Relaxed structures: P63mc MgTe(10-10) on Immm Sr2PdO3(101)

3 cells of MgTe(10-10) on 4 of Sr2PdO3(101), with [1-21-3] along [1-3-1]; the film is strained by +2.8% and +1.3% in the plane and −1.8% along its normal. The learned potential PET-MAD placed the film on the substrate, for up to three pairs of terminations. DFT then relaxed up to 6 Å on each side of the interface, with the rest of the substrate held and the rest of the film rigid, and the same atoms of each slab alone.

The interface (30 Mg, 84 O, 28 Pd, 56 Sr and 30 Te atoms), relaxed in r2SCAN+rVV10:
228
Lattice="5.9887 6.6274 0 -9.9811 6.6274 0 0 0 56" pbc="T T F"
Sr 0.002 1.306 7.391
Sr -5.986 7.934 7.391
Sr -1.994 7.934 7.391
Sr 1.999 7.934 7.391
O -3.987 3.559 8.015
O 0.006 3.559 8.015
O -5.983 10.187 8.015
O -1.991 10.187 8.015
Pd -7.983 5.551 8.289
Pd -3.991 5.551 8.289
Pd 0.001 5.551 8.289
Pd 3.994 5.551 8.289
O -5.988 5.752 8.493
O -1.996 5.752 8.493
O 1.997 5.752 8.493
O -3.992 12.379 8.493
O -7.984 7.626 8.747
O -3.991 7.626 8.747
O 0.001 7.626 8.747
O 3.994 7.626 8.747
Sr -1.993 3.42 9.535
Sr 1.999 3.42 9.535
Sr -3.989 10.047 9.535
Sr 0.003 10.047 9.535
Sr 0 0.325 10.639
Sr -5.989 6.952 10.639
Sr -1.996 6.952 10.639
Sr 1.996 6.952 10.639
O -3.99 2.681 11.306
O 0.002 2.681 11.306
O -5.987 9.309 11.306
O -1.994 9.309 11.306
O -5.988 4.727 11.739
O -1.996 4.727 11.739
O 1.997 4.727 11.739
O -3.992 11.355 11.739
Pd -3.992 4.637 11.861
Pd 0.001 4.637 11.861
Pd 3.993 4.637 11.861
Pd -1.995 11.264 11.861
O -7.985 6.645 12.331
O -3.993 6.645 12.331
O 0 6.645 12.331
O 3.992 6.645 12.331
Sr -1.996 2.391 12.985
Sr 1.996 2.391 12.985
Sr -3.992 9.018 12.985
Sr 0 9.018 12.985
Sr -5.989 6.014 13.982
Sr -1.996 6.014 13.982
Sr 1.996 6.014 13.982
Sr -3.992 12.642 13.982
O 0 1.76 14.636
O -5.989 8.388 14.636
O -1.996 8.388 14.636
O 1.996 8.388 14.636
Pd -3.992 3.736 15.179
O -1.996 3.736 15.179
Pd 0 3.736 15.179
O 1.996 3.736 15.179
Pd -5.989 10.363 15.179
O -3.993 10.363 15.179
Pd -1.996 10.363 15.179
O 0 10.363 15.179
O -7.985 5.711 15.723
O -3.993 5.711 15.723
O 0 5.711 15.723
O 3.992 5.711 15.723
Sr -1.996 1.457 16.377
Sr -7.985 8.084 16.377
Sr -3.993 8.084 16.377
Sr 0 8.084 16.377
Sr -5.989 5.081 17.374
Sr -1.996 5.081 17.374
Sr 1.996 5.081 17.374
Sr -3.992 11.708 17.374
O 0 0.826 18.028
O -5.989 7.454 18.028
O -1.996 7.454 18.028
O 1.996 7.454 18.028
Pd -3.992 2.802 18.572
O -1.996 2.802 18.572
Pd 0 2.802 18.572
O 1.996 2.802 18.572
Pd -5.989 9.429 18.572
O -3.993 9.429 18.572
Pd -1.996 9.429 18.572
O 0 9.429 18.572
O -3.993 4.777 19.115
O 0 4.777 19.115
O 3.992 4.777 19.115
O -1.996 11.405 19.115
Sr -7.985 7.15 19.769
Sr -3.993 7.15 19.769
Sr 0 7.15 19.769
Sr 3.992 7.15 19.769
Sr -5.989 4.147 20.766
Sr -1.996 4.147 20.766
Sr 1.996 4.147 20.766
Sr -3.992 10.774 20.766
O -5.989 6.52 21.42
O -1.996 6.52 21.42
O 1.996 6.52 21.42
O -3.993 13.147 21.42
O -1.996 1.868 21.964
Pd 0 1.868 21.964
O -7.985 8.495 21.964
Pd -5.989 8.495 21.964
O -3.993 8.495 21.964
Pd -1.996 8.495 21.964
O 0 8.495 21.964
Pd 1.996 8.495 21.964
O -3.993 3.843 22.508
O 0 3.843 22.508
O -5.989 10.471 22.508
O -1.996 10.471 22.508
Sr -7.985 6.216 23.161
Sr -3.992 6.216 23.161
Sr 0 6.216 23.161
Sr 3.992 6.216 23.161
Sr -1.996 3.213 24.159
Sr 1.996 3.213 24.159
Sr -3.992 9.84 24.159
Sr 0 9.84 24.159
O -1.991 5.591 24.842
O -6.008 5.579 24.855
O 2.003 5.565 24.85
O -3.983 12.206 24.861
O -7.983 7.578 25.331
O -3.997 7.569 25.254
O -0.006 7.591 25.256
O 4.001 7.578 25.271
Pd 0.005 0.921 25.41
Pd -5.986 7.548 25.428
Pd -2.006 7.568 25.429
Pd 1.998 7.56 25.386
O -3.977 2.913 25.822
O 0.024 2.903 25.933
O -5.991 9.533 25.946
O -2.039 9.546 25.963
Sr -4.005 5.239 26.46
Sr 0.014 5.292 26.484
Sr 3.997 5.296 26.536
Sr -2.005 11.906 26.615
Sr 2.012 2.341 27.5
Sr -1.954 2.272 27.583
Sr -0.018 8.9 27.602
Sr -4.038 8.861 27.677
O -6.046 4.637 28.291
O -1.9 4.635 28.318
O 2.037 4.661 28.379
O -3.986 11.303 28.356
O -3.971 6.495 28.483
O 0.006 6.604 28.477
O 4.03 6.591 28.575
Pd -5.966 6.628 28.749
Pd -1.982 6.624 28.77
Pd 2.03 6.76 28.76
Pd 0.006 0.046 28.911
O 2.051 8.767 28.883
O -7.973 6.601 29.043
O -6.16 8.668 29.22
O -2.012 8.594 29.358
O 0.24 1.978 29.72
Sr -3.983 4.299 29.813
Sr 4.002 4.437 29.94
Sr 0.124 4.651 29.929
Sr -2.07 10.933 30.013
Mg -7.697 8.027 30.361
Mg -1.793 7.728 31.148
Mg -0.582 1.929 31.558
Te 0.882 7.644 31.871
Te -6.071 5.652 32.076
Te 2.03 3.175 32.437
Te -2.02 4.191 32.633
Te 5.196 6.185 32.81
Te -3.35 9.139 32.86
Mg -4.75 3.452 33.22
Mg 2.46 5.897 33.294
Mg -5.834 8.052 33.336
Mg -1.169 4.536 35.426
Mg -9.789 6.738 35.454
Mg -2.426 8.994 35.498
Te 1.519 5.375 35.803
Te -7.074 7.578 35.761
Te 0.276 9.794 35.755
Te -1.341 2.079 36.844
Te -2.672 6.498 36.844
Te -4.003 10.916 36.844
Mg -5.382 5.681 36.868
Mg 1.937 7.89 36.868
Mg -6.713 10.099 36.868
Mg -0.39 2.365 39.456
Te 2.319 3.187 39.48
Te -6.331 5.396 39.48
Mg -1.72 6.784 39.456
Te 0.988 7.605 39.48
Mg -3.051 11.202 39.456
Mg -4.717 3.472 40.74
Te -2.006 4.289 40.716
Mg 2.603 5.681 40.74
Te 5.313 6.498 40.716
Mg -6.048 7.89 40.74
Te -3.337 8.707 40.716
Mg -1.055 4.575 43.328
Mg -9.705 6.784 43.328
Mg -2.386 8.993 43.328
Te 1.654 5.396 43.352
Te -6.997 7.605 43.352
Te 0.323 9.815 43.352
Te -1.32 2.086 44.597
Mg -5.349 5.692 44.553
Te -2.651 6.505 44.597
Mg 1.97 7.901 44.553
Mg -6.68 10.11 44.553
Te -3.982 10.923 44.597
Te 2.401 3.212 47.215
Te -6.249 5.421 47.215
Te 1.07 7.63 47.215
Mg -0.392 2.377 47.276
Mg -1.723 6.795 47.276
Mg -3.054 11.213 47.276
Mg -4.22 3.623 47.829
Mg 3.099 5.832 47.829
Mg -5.551 8.041 47.829
Te -1.786 4.368 48.629
Te 5.533 6.577 48.629
Te -3.117 8.786 48.629

The strained slab of P63mc MgTe(10-10) alone (30 Mg and 30 Te atoms), relaxed in r2SCAN+rVV10:
60
Lattice="5.9887 6.6274 0 -9.9811 6.6274 0 0 0 30.24" pbc="T T F"
Te 2.563 3.213 6.585
Te -6.088 5.424 6.585
Te 1.231 7.632 6.584
Mg 0.126 2.489 7.411
Mg -1.206 6.906 7.41
Mg -2.536 11.324 7.411
Mg -4.696 3.435 7.933
Mg 2.624 5.643 7.934
Mg -6.025 7.853 7.934
Te -1.906 4.285 8.011
Te 5.414 6.493 8.01
Te -3.234 8.702 8.011
Te 1.7 5.368 10.62
Te -6.95 7.577 10.62
Te 0.369 9.787 10.62
Mg -1.002 4.552 10.668
Mg -9.652 6.761 10.668
Mg -2.332 8.97 10.668
Te -1.325 2.044 11.871
Mg -5.366 5.645 11.894
Te -2.656 6.462 11.871
Mg 1.953 7.855 11.894
Mg -6.697 10.064 11.894
Te -3.986 10.88 11.871
Mg -0.373 2.33 14.483
Te 2.335 3.151 14.506
Te -6.315 5.361 14.506
Mg -1.704 6.748 14.483
Te 1.004 7.57 14.506
Mg -3.035 11.166 14.483
Te -1.99 4.253 15.743
Te 5.329 6.462 15.743
Te -3.321 8.671 15.743
Mg -4.701 3.436 15.766
Mg 2.619 5.645 15.766
Mg -6.032 7.855 15.766
Mg -1.039 4.539 18.355
Te 1.67 5.361 18.378
Mg -9.689 6.748 18.355
Te -6.981 7.57 18.378
Mg -2.37 8.957 18.355
Te 0.339 9.779 18.378
Te -1.304 2.051 19.623
Mg -5.333 5.656 19.579
Te -2.635 6.469 19.623
Mg 1.986 7.865 19.579
Mg -6.664 10.075 19.579
Te -3.965 10.887 19.623
Te 2.417 3.176 22.242
Te -6.233 5.386 22.242
Te 1.087 7.595 22.242
Mg -0.376 2.341 22.302
Mg -1.707 6.76 22.302
Mg -3.038 11.178 22.302
Mg -4.204 3.587 22.855
Mg 3.115 5.796 22.855
Mg -5.535 8.005 22.855
Te -1.77 4.332 23.656
Te 5.549 6.541 23.656
Te -3.101 8.751 23.656
